Relaxed point defects in BaMn2O3 (Immm)

Each is one defect in a periodic cell, named by the atoms that it adds and removes. Nearby atoms may have rearranged, and its site needn't be the most stable one. Unless it was free, the lattice is the bulk crystal's, which may come from another functional.

One O vacancy (Ba12Mn24O35), relaxed in r2SCAN+U:
71
Lattice="-8.8564 -2.1546 -5.486 -17.7128 -4.3091 0 -7.1266 8.7895 0" pbc="T T T"
Ba -26.592 -2.077 -5.479
Ba -23.038 -2.102 -5.478
Ba -15.951 -2.117 -5.478
O -24.821 0.099 -5.483
O -14.187 0.058 -5.483
Ba -12.416 2.234 -5.479
Ba -23.057 2.274 -5.477
Ba -15.971 2.259 -5.478
O -24.802 -4.333 -5.448
O -14.204 4.49 -5.448
Mn -21.283 -4.309 -3.429
Mn -17.723 -4.31 -3.441
Mn -10.621 0.022 -3.43
Mn -7.114 0.035 -3.395
Mn -24.823 0.106 -3.421
Mn -21.277 0.089 -3.424
Mn -17.731 0.067 -3.424
Mn -14.185 0.051 -3.421
Mn -14.181 4.432 -3.394
Mn -10.673 4.444 -3.43
Mn -21.284 4.467 -3.44
Mn -17.725 4.465 -3.43
O -24.815 -2.085 -3.252
O -21.275 -2.097 -3.253
O -14.193 2.242 -3.251
O -10.648 2.232 -3.26
O -17.734 2.253 -3.253
O -17.721 -2.124 -3.237
O -14.173 -2.139 -3.239
O -10.566 -2.148 -3.204
O -28.442 2.305 -3.204
O -24.835 2.295 -3.24
O -21.286 2.281 -3.237
O -19.5 -4.305 -2.259
O -12.404 0.042 -2.251
O -8.891 4.423 -2.252
O -23.067 4.473 -2.261
O -19.507 4.462 -2.258
O -15.956 0.048 -2.223
O -23.052 0.109 -2.223
O -19.505 0.078 -2.241
O -8.862 0.067 -2.24
O -5.326 0.051 -2.243
O -15.969 4.416 -2.245
O -12.433 4.399 -2.239
Mn -23.04 -2.088 -2.061
Mn -19.508 -2.111 -2.072
Mn -15.948 -2.131 -2.052
Mn -12.379 -2.136 -2.076
Mn -15.968 2.245 -2.061
Mn -12.411 2.221 -2.063
Mn -8.885 2.245 -2.063
Mn -26.628 2.293 -2.076
Mn -23.06 2.288 -2.052
Mn -19.5 2.267 -2.072
Mn -12.59 6.604 -2.082
Mn -15.832 6.65 -2.083
Ba -17.744 -4.311 -0.063
Ba -21.264 4.468 -0.064
O -8.897 -2.153 -0.017
O -19.499 -2.119 -0.008
O -12.405 -2.146 -0.008
Ba -10.634 0.029 -0.011
Ba -3.565 -0.002 -0.021
O -12.428 2.237 0
O -8.868 2.229 0
O -19.507 2.275 -0.008
Ba -10.662 4.436 -0.011
Ba -17.731 4.468 -0.021
O -12.399 6.62 -0.017
O -8.889 6.611 -0.008
